Relaxed structures: Fddd RuAl2(111) on P42/mnm SnO2(110)

3 cells of RuAl2(111) on 3 of SnO2(110), with [2-1-1] along [1-11]; the film is strained by −0.4% and −3.2% in the plane and +1.3% along its normal. The learned potential PET-MAD placed the film on the substrate, for up to three pairs of terminations. DFT then relaxed up to 6 Å on each side of the interface, with the rest of the substrate held and the rest of the film rigid, and the same atoms of each slab alone.

The interface (72 Al, 72 O, 36 Ru and 36 Sn atoms), relaxed in r2SCAN+rVV10:
216
Lattice="3.2048 6.7203 0 -6.4097 6.7203 0 0 0 56" pbc="T T F"
O -0.001 0 6.898
O -3.206 6.721 6.898
O -0.001 6.721 6.898
O -1.602 2.111 8.071
O -1.603 4.6 8.068
O 1.602 4.6 8.068
Sn -4.808 6.716 8.063
Sn -1.603 6.716 8.063
Sn 1.602 6.716 8.063
O -4.807 8.831 8.071
O -1.602 8.831 8.071
O -1.603 11.32 8.068
Sn -0.001 3.356 8.333
Sn -3.206 10.076 8.333
Sn -0.001 10.076 8.333
O -3.203 6.716 9.51
O 0.001 6.716 9.51
O -3.203 13.437 9.51
O 0 3.359 10.326
O -3.205 10.08 10.326
O 0 10.08 10.326
Sn -1.603 3.358 11.646
Sn 1.602 3.358 11.646
O -4.807 5.403 11.605
O -1.603 5.403 11.605
O 1.602 5.403 11.605
Sn -3.205 6.718 11.557
Sn 0 6.718 11.557
O -4.807 8.033 11.604
O -1.602 8.033 11.604
O 1.603 8.033 11.604
Sn -1.603 10.078 11.646
Sn -3.205 13.438 11.557
O -3.205 3.36 12.903
O 0 3.36 12.903
O -3.205 10.08 12.903
O 0 0 13.651
O -3.205 6.72 13.651
O 0 6.72 13.651
O -1.602 2.054 14.957
Sn -3.205 3.36 14.957
Sn 0 3.36 14.957
O -1.602 4.666 14.957
O 1.602 4.666 14.957
Sn -4.807 6.72 14.957
Sn -1.602 6.72 14.957
Sn 1.602 6.72 14.957
O -4.807 8.774 14.957
O -1.602 8.774 14.957
Sn -3.205 10.08 14.957
O -1.602 11.386 14.957
O 0 0 16.263
O -3.205 6.72 16.263
O 0 6.72 16.263
O -3.205 3.36 17.011
O 0 3.36 17.011
O -3.205 10.08 17.011
Sn 0 0 18.317
Sn -1.602 3.36 18.317
Sn 1.602 3.36 18.317
O -4.807 5.414 18.317
O -1.602 5.414 18.317
O 1.602 5.414 18.317
Sn -3.205 6.72 18.317
Sn 0 6.72 18.317
O -4.807 8.026 18.317
O -1.602 8.026 18.317
O 1.602 8.026 18.317
Sn -1.602 10.08 18.317
O -3.205 3.36 19.623
O 0 3.36 19.623
O -3.205 10.08 19.623
O 0 0 20.371
O -3.205 6.72 20.371
O 0 6.72 20.371
Sn 0.028 3.382 21.641
Sn 1.593 6.738 21.637
Sn -0.01 10.072 21.649
O -1.57 2.068 21.72
O -1.59 4.649 21.73
O 1.621 4.686 21.666
Sn -4.765 6.705 21.665
O -4.811 8.784 21.674
O -1.62 8.768 21.699
Sn -3.212 10.069 21.665
O -1.621 11.36 21.672
Sn -1.649 6.712 21.792
O -3.274 6.719 23.011
O 0.056 6.734 23.031
O -3.179 13.4 22.966
O 0.159 3.395 23.71
O -0.057 9.963 23.674
O -3.273 10.212 23.78
Sn -1.55 3.363 24.824
O -1.598 5.368 24.818
Sn -6.255 6.779 24.926
O 1.806 8.073 24.98
Sn -1.658 10.021 25.002
Sn 1.618 3.451 25.125
Sn -0.044 6.897 25.094
O -1.792 8.017 25.067
O -4.815 5.37 25.256
O -4.837 8.06 25.642
O 1.913 5.494 25.662
Sn -3.002 6.371 25.852
O -3.153 3.326 26.136
O -0.05 3.553 26.319
O -3.297 9.84 26.538
Al -4.086 8.397 27.423
Al 1.323 5.919 27.468
Al -2.924 3.857 27.764
Al 0.058 3.373 28.142
Al -0.906 7.754 28.315
Al -5.26 5.592 28.364
Ru -2.954 6.336 28.522
Ru -3.947 10.788 28.74
Ru 1.369 8.533 28.834
Ru 0.042 5.837 29.626
Ru -5.316 8.1 29.566
Ru -1.046 10.347 29.713
Al 2.454 6.419 29.838
Al -2.875 8.656 29.841
Al -1.745 4.151 29.939
Al 1.006 3.76 30.733
Al -4.312 6.032 30.773
Al -0.049 8.257 30.82
Al -0.772 1.994 31.195
Al -1.846 6.512 31.166
Al -2.948 11.007 31.182
Al 1.07 6.107 32.035
Al -4.281 8.368 32.02
Al -3.216 3.887 32.056
Ru -0.807 4.474 32.392
Ru -6.149 6.721 32.396
Ru -1.888 8.955 32.401
Ru -3.241 6.258 33.296
Ru 1.032 8.498 33.296
Ru -4.309 10.738 33.296
Al 0.226 2.39 33.616
Al -0.843 6.871 33.616
Al -1.911 11.351 33.616
Al -2.203 4.216 34.506
Al 2.07 6.456 34.506
Al -3.272 8.696 34.506
Al 0.258 4.723 34.897
Al -5.083 6.963 34.897
Al -0.81 9.203 34.897
Al -1.111 2.068 35.785
Al -2.179 6.548 35.785
Al -3.247 11.028 35.785
Ru -4.052 4.918 36.106
Ru 0.221 7.158 36.106
Ru -5.12 9.398 36.106
Ru -1.128 4.472 37.018
Ru 3.145 6.712 37.018
Ru -2.196 8.953 37.018
Al 1.271 5.085 37.339
Al -4.071 7.325 37.339
Al 0.202 9.565 37.339
Al -0.09 2.431 38.228
Al -1.159 6.911 38.228
Al -2.227 11.391 38.228
Al -2.97 5.178 38.619
Al 1.303 7.418 38.619
Al -4.038 9.658 38.619
Al -0.066 4.763 39.508
Al -5.408 7.003 39.508
Al -1.135 9.243 39.508
Ru -1.939 3.133 39.829
Ru 2.334 5.373 39.829
Ru -3.007 7.613 39.829
Ru 0.985 2.687 40.74
Ru -4.357 4.927 40.74
Ru -0.084 7.167 40.74
Al -0.89 1.06 41.061
Al -1.958 5.54 41.061
Al -3.026 10.02 41.061
Al 0.954 5.125 41.951
Al -4.387 7.366 41.951
Al -0.114 9.606 41.951
Al -0.857 3.392 42.341
Al -1.925 7.873 42.341
Al -2.993 12.353 42.341
Al -3.295 5.217 43.23
Al 0.978 7.457 43.23
Al -4.363 9.697 43.23
Ru 0.174 1.347 43.551
Ru -0.894 5.827 43.551
Ru -1.962 10.308 43.551
Ru -2.25 3.136 44.433
Ru 2.023 5.376 44.433
Ru -3.318 7.616 44.433
Al 0.154 3.737 44.806
Al -5.187 5.978 44.806
Al -0.914 8.218 44.806
Al -2.268 5.579 45.667
Al 2.005 7.819 45.667
Al -3.336 10.059 45.667
Al 0.198 6.078 46.104
Al -5.143 8.319 46.104
Al -0.87 10.559 46.104
Al -1.281 3.426 46.924
Al -2.349 7.906 46.924
Al -3.417 12.386 46.924
Ru 1.187 3.987 47.191
Ru -4.155 6.227 47.191
Ru 0.118 8.467 47.191
Ru -0.103 1.293 48.165
Ru -1.171 5.773 48.165
Ru -2.239 10.253 48.165
Al -3.147 4.307 48.656
Al 1.126 6.547 48.656
Al -4.216 8.787 48.656
Al -0.29 3.651 49.227
Al -1.358 8.131 49.227
Al -2.426 12.611 49.227

The strained slab of Fddd RuAl2(111) alone (72 Al and 36 Ru atoms), relaxed in r2SCAN+rVV10:
108
Lattice="3.2048 6.7203 0 -6.4097 6.7203 0 0 0 35.84" pbc="T T F"
Al -2.615 3.976 7.099
Al 1.658 6.216 7.099
Al -3.684 8.456 7.099
Al 0.221 3.29 7.674
Al -5.12 5.53 7.674
Al -0.847 7.77 7.674
Ru -2.827 6.31 8.175
Ru 1.446 8.55 8.175
Ru -3.895 10.79 8.175
Ru 0.138 5.857 9.119
Ru -5.203 8.097 9.119
Ru -0.93 10.338 9.119
Al -1.655 4.164 9.422
Al 2.618 6.404 9.422
Al -2.723 8.644 9.422
Al 1.099 3.767 10.228
Al -4.243 6.007 10.228
Al 0.03 8.247 10.228
Al -0.693 2.008 10.679
Al -1.761 6.489 10.679
Al -2.83 10.969 10.679
Al -3.126 3.864 11.529
Al 1.147 6.104 11.529
Al -4.194 8.344 11.529
Ru -0.719 4.461 11.892
Ru -6.061 6.701 11.892
Ru -1.787 8.941 11.892
Ru -3.152 6.24 12.791
Ru 1.121 8.48 12.791
Ru -4.221 10.72 12.791
Al 0.315 2.373 13.112
Al -0.754 6.853 13.112
Al -1.822 11.333 13.112
Al -2.115 4.198 14.001
Al 2.159 6.438 14.001
Al -3.183 8.678 14.001
Al 0.347 4.705 14.392
Al -4.994 6.945 14.392
Al -0.721 9.185 14.392
Al -1.022 2.05 15.281
Al -2.091 6.53 15.281
Al -3.159 11.01 15.281
Ru -3.963 4.9 15.602
Ru 0.31 7.14 15.602
Ru -5.031 9.38 15.602
Ru -1.039 4.454 16.513
Ru -6.381 6.694 16.513
Ru -2.108 8.935 16.513
Al 1.359 5.067 16.834
Al -3.982 7.307 16.834
Al 0.291 9.547 16.834
Al -0.001 2.413 17.724
Al -1.07 6.893 17.724
Al -2.138 11.373 17.724
Al -2.881 5.16 18.114
Al 1.392 7.4 18.114
Al -3.949 9.64 18.114
Al 0.022 4.745 19.003
Al -5.319 6.985 19.003
Al -1.046 9.225 19.003
Ru -1.85 3.115 19.324
Ru 2.423 5.355 19.324
Ru -2.918 7.595 19.324
Ru 1.074 2.669 20.236
Ru -4.268 4.909 20.236
Ru 0.005 7.149 20.236
Al -0.801 1.042 20.557
Al -1.869 5.522 20.557
Al -2.937 10.002 20.557
Al 1.043 5.108 21.446
Al -4.298 7.348 21.446
Al -0.025 9.588 21.446
Al -0.768 3.374 21.837
Al -1.836 7.855 21.837
Al -2.905 12.335 21.837
Al -3.206 5.199 22.725
Al 1.067 7.439 22.725
Al -4.274 9.68 22.725
Ru 0.263 1.329 23.046
Ru -0.805 5.809 23.046
Ru -1.874 10.29 23.046
Ru -2.161 3.118 23.929
Ru 2.112 5.359 23.929
Ru -3.23 7.598 23.929
Al 0.243 3.72 24.302
Al -5.098 5.96 24.302
Al -0.825 8.2 24.302
Al -2.179 5.561 25.162
Al 2.094 7.801 25.162
Al -3.247 10.042 25.162
Al 0.287 6.061 25.599
Al -5.054 8.301 25.599
Al -0.781 10.541 25.599
Al -1.192 3.408 26.419
Al -2.26 7.888 26.419
Al -3.329 12.368 26.419
Ru 1.275 3.969 26.687
Ru -4.066 6.209 26.687
Ru 0.207 8.449 26.687
Ru -0.014 1.275 27.661
Ru -1.082 5.755 27.661
Ru -2.151 10.235 27.661
Al -3.059 4.289 28.151
Al 1.214 6.529 28.151
Al -4.127 8.769 28.151
Al -0.201 3.633 28.723
Al -5.543 5.873 28.723
Al -1.269 8.113 28.723
